Relaxed structures: I4/mmm NbPd3(001) on Fd-3m HfW2(100)

2 cells of NbPd3(001) on 1 of HfW2(100), with [1-10] along [011]; the film is strained by −3.0% and −3.0% in the plane and +3.2% along its normal. The learned potential PET-MAD placed the film on the substrate, for up to three pairs of terminations. DFT then relaxed up to 6 Å on each side of the interface, with the rest of the substrate held and the rest of the film rigid, and the same atoms of each slab alone.

The interface (7 Hf, 6 Nb, 18 Pd and 14 W atoms), relaxed in r2SCAN+rVV10:
45
Lattice="5.3444 0 0 0 5.3444 0 0 0 38.4" pbc="T T F"
Hf 0.011 2.675 7.077
W 2.678 1.325 7.796
W 2.682 4.025 7.794
Hf 0.005 5.343 8.732
W 1.34 2.674 9.661
W 4.011 2.673 9.661
Hf 2.674 5.344 10.591
W 0.002 1.332 11.548
W 0.001 4.011 11.548
Hf 2.672 2.672 12.495
W 1.336 0 13.44
W 4.008 0 13.44
Hf 5.344 2.672 14.389
W 2.673 1.338 15.328
W 2.673 4.006 15.328
Hf 5.335 0 16.267
W 1.352 2.672 17.217
W 4.011 2.672 17.236
Hf 2.63 0 18.175
W 0.013 1.294 19.049
W 0.013 4.05 19.049
Nb 2.742 2.672 19.968
Pd 3.79 0 20.909
Nb 1.196 0 21.192
Pd 0.273 2.672 21.254
Pd 2.404 1.36 23.119
Pd 2.404 3.984 23.119
Pd 5.038 1.311 23.352
Pd 5.039 4.032 23.352
Pd 1.099 0 25.245
Nb 1.056 2.672 25.232
Nb 3.705 0 25.274
Pd 3.682 2.672 25.261
Pd 2.386 1.336 27.317
Pd 5.059 1.336 27.316
Pd 2.387 4.008 27.316
Pd 5.059 4.008 27.317
Nb 1.052 0.001 29.381
Pd 3.721 0.002 29.378
Pd 1.049 2.674 29.378
Nb 3.724 2.673 29.381
Pd 2.388 1.338 31.314
Pd 5.059 1.338 31.315
Pd 2.387 4.01 31.315
Pd 5.06 4.01 31.314

The slab of Fd-3m HfW2(100) alone (7 Hf and 14 W atoms), relaxed in r2SCAN+rVV10:
21
Lattice="5.3444 0 0 0 5.3444 0 0 0 25.6" pbc="T T F"
Hf 0.011 2.675 6.86
W 2.678 1.325 7.578
W 2.682 4.025 7.576
Hf 0.005 5.343 8.514
W 1.34 2.674 9.443
W 4.011 2.673 9.443
Hf 2.674 5.344 10.373
W 0.002 1.332 11.33
W 0.001 4.011 11.33
Hf 2.672 2.672 12.277
W 1.336 0 13.222
W 4.008 0 13.222
Hf 0 2.672 14.164
W 2.672 1.335 15.112
W 2.672 4.009 15.112
Hf 0 0 16.037
W 1.341 2.672 17.027
W 4.002 2.672 17.028
Hf 2.672 5.344 17.904
W 0.001 1.245 18.743
W 0 4.098 18.745

The strained slab of I4/mmm NbPd3(001) alone (6 Nb and 18 Pd atoms), relaxed in r2SCAN+rVV10:
24
Lattice="5.3444 0 0 0 5.3444 0 0 0 24" pbc="T T F"
Pd 3.725 0.001 6.891
Pd 1.052 2.673 6.891
Nb 3.728 2.671 6.938
Nb 1.056 5.343 6.938
Pd 2.391 1.336 8.953
Pd 5.063 1.336 8.953
Pd 2.391 4.008 8.953
Pd 5.063 4.008 8.953
Pd 1.054 0 11.027
Nb 3.727 0 11.033
Nb 1.054 2.672 11.033
Pd 3.726 2.672 11.027
Pd 2.39 1.335 13.075
Pd 5.063 1.336 13.075
Pd 2.39 4.008 13.075
Pd 5.062 4.008 13.075
Nb 1.056 0.001 15.139
Pd 3.725 0.002 15.136
Pd 1.053 2.674 15.136
Nb 3.728 2.673 15.139
Pd 2.391 1.338 17.072
Pd 5.063 1.338 17.073
Pd 2.391 4.01 17.073
Pd 5.063 4.01 17.072

The interface (7 Hf, 6 Nb, 18 Pd and 14 W atoms), relaxed in r2SCAN+rVV10:
45
Lattice="5.3444 0 0 0 5.3444 0 0 0 38.4" pbc="T T F"
W 2.678 1.236 7.269
W 2.676 4.111 7.268
Hf 0.005 0.002 8.117
W 1.336 2.676 8.991
W 4.018 2.672 8.991
Hf 2.676 5.344 9.938
W 0.002 1.333 10.892
W 0.003 4.009 10.894
Hf 2.672 2.673 11.824
W 1.336 0 12.793
W 4.008 0 12.793
Hf 0 2.672 13.737
W 2.668 1.335 14.674
W 2.668 4.011 14.674
Hf 5.335 0.002 15.648
W 1.314 2.674 16.554
W 4.035 2.674 16.56
Hf 2.636 0.003 17.47
W 5.303 1.313 18.577
W 5.302 4.039 18.577
Hf 2.632 2.676 18.983
Pd 3.718 0.009 20.439
Nb 1.187 0.011 20.84
Pd 1.195 2.684 21.042
Nb 4.057 2.683 21.192
Pd 2.582 1.322 23.003
Pd 2.582 4.048 23.002
Pd 5.251 1.312 23.079
Pd 5.251 4.056 23.079
Pd 1.259 0.013 25.11
Nb 3.909 0.012 25.13
Nb 1.26 2.685 25.084
Pd 3.913 2.685 25.086
Pd 2.582 1.348 27.152
Pd 5.254 1.349 27.152
Pd 2.582 4.021 27.152
Pd 5.254 4.021 27.152
Nb 1.247 0.014 29.216
Pd 3.917 0.014 29.213
Pd 1.244 2.687 29.213
Nb 3.919 2.686 29.216
Pd 2.583 1.351 31.149
Pd 5.255 4.023 31.149
Pd 5.255 1.351 31.15
Pd 2.582 4.023 31.15

The slab of Fd-3m HfW2(100) alone (7 Hf and 14 W atoms), relaxed in r2SCAN+rVV10:
21
Lattice="5.3444 0 0 0 5.3444 0 0 0 25.6" pbc="T T F"
W 2.678 1.236 6.863
W 2.676 4.111 6.862
Hf 0.005 0.002 7.711
W 1.336 2.676 8.585
W 4.018 2.672 8.585
Hf 2.676 5.344 9.532
W 0.002 1.333 10.486
W 0.003 4.009 10.488
Hf 2.672 2.673 11.418
W 1.336 0 12.387
W 4.008 0 12.387
Hf 0 2.672 13.331
W 2.672 1.344 14.271
W 2.672 4.002 14.271
Hf 0 0 15.228
W 1.326 2.673 16.168
W 4.018 2.673 16.169
Hf 2.671 0.001 17.054
W 0 1.301 18.039
W 0 4.045 18.037
Hf 2.674 2.673 18.74

The interface (7 Hf, 6 Nb, 18 Pd and 14 W atoms), relaxed in r2SCAN+rVV10:
45
Lattice="5.3444 0 0 0 5.3444 0 0 0 38.4" pbc="T T F"
W 2.678 1.236 7.264
W 2.676 4.111 7.262
Hf 0.005 0.002 8.111
W 1.336 2.676 8.985
W 4.018 2.672 8.985
Hf 2.676 5.344 9.932
W 0.002 1.333 10.886
W 0.003 4.009 10.888
Hf 2.672 2.673 11.818
W 1.336 0 12.787
W 4.008 0 12.787
Hf 0 2.672 13.732
W 2.672 1.336 14.666
W 2.673 4.006 14.674
Hf 0 0.01 15.635
W 1.319 2.684 16.55
W 4.027 2.684 16.549
Hf 2.673 5.284 17.436
W 0 1.363 18.481
W 0.001 4.08 18.615
Hf 2.673 2.484 19.057
Pd 1.347 0.447 20.612
Pd 4.017 0.459 20.628
Pd 1.285 3.178 21.044
Pd 4.055 3.188 21.045
Pd 2.672 1.711 22.85
Nb 5.344 1.805 22.937
Pd 0.005 4.61 22.92
Nb 2.675 4.479 22.995
Pd 1.34 0.495 25.017
Pd 4.008 0.495 25.016
Pd 1.337 3.16 24.972
Pd 4.011 3.159 24.972
Nb 2.674 1.825 27.032
Nb 0.001 4.497 27.032
Pd 0.002 1.826 27.075
Pd 2.674 4.498 27.075
Pd 1.338 0.489 29.126
Pd 4.011 0.49 29.124
Pd 1.339 3.162 29.124
Pd 4.01 3.161 29.126
Nb 0.005 1.826 31.142
Nb 2.678 4.498 31.142
Pd 2.671 1.829 31.156
Pd 5.343 4.501 31.156

The strained slab of I4/mmm NbPd3(001) alone (6 Nb and 18 Pd atoms), relaxed in r2SCAN+rVV10:
24
Lattice="5.3444 0 0 0 5.3444 0 0 0 24" pbc="T T F"
Pd 1.34 0.516 6.91
Pd 4.012 0.516 6.91
Pd 1.34 3.188 6.91
Pd 4.012 3.188 6.91
Pd 2.676 1.852 8.837
Pd 0.004 4.524 8.837
Nb 0.004 1.852 8.855
Nb 2.676 4.524 8.855
Pd 1.34 0.516 10.926
Pd 4.012 0.516 10.926
Pd 1.34 3.188 10.926
Pd 4.012 3.188 10.926
Nb 2.676 1.851 12.949
Nb 0.003 4.523 12.949
Pd 0.004 1.852 12.991
Pd 2.676 4.524 12.991
Pd 1.34 0.515 15.043
Pd 4.013 0.516 15.041
Pd 1.341 3.188 15.041
Pd 4.012 3.188 15.043
Nb 0.008 1.852 17.059
Pd 2.673 1.855 17.073
Pd 0.001 4.527 17.073
Nb 2.68 4.524 17.059
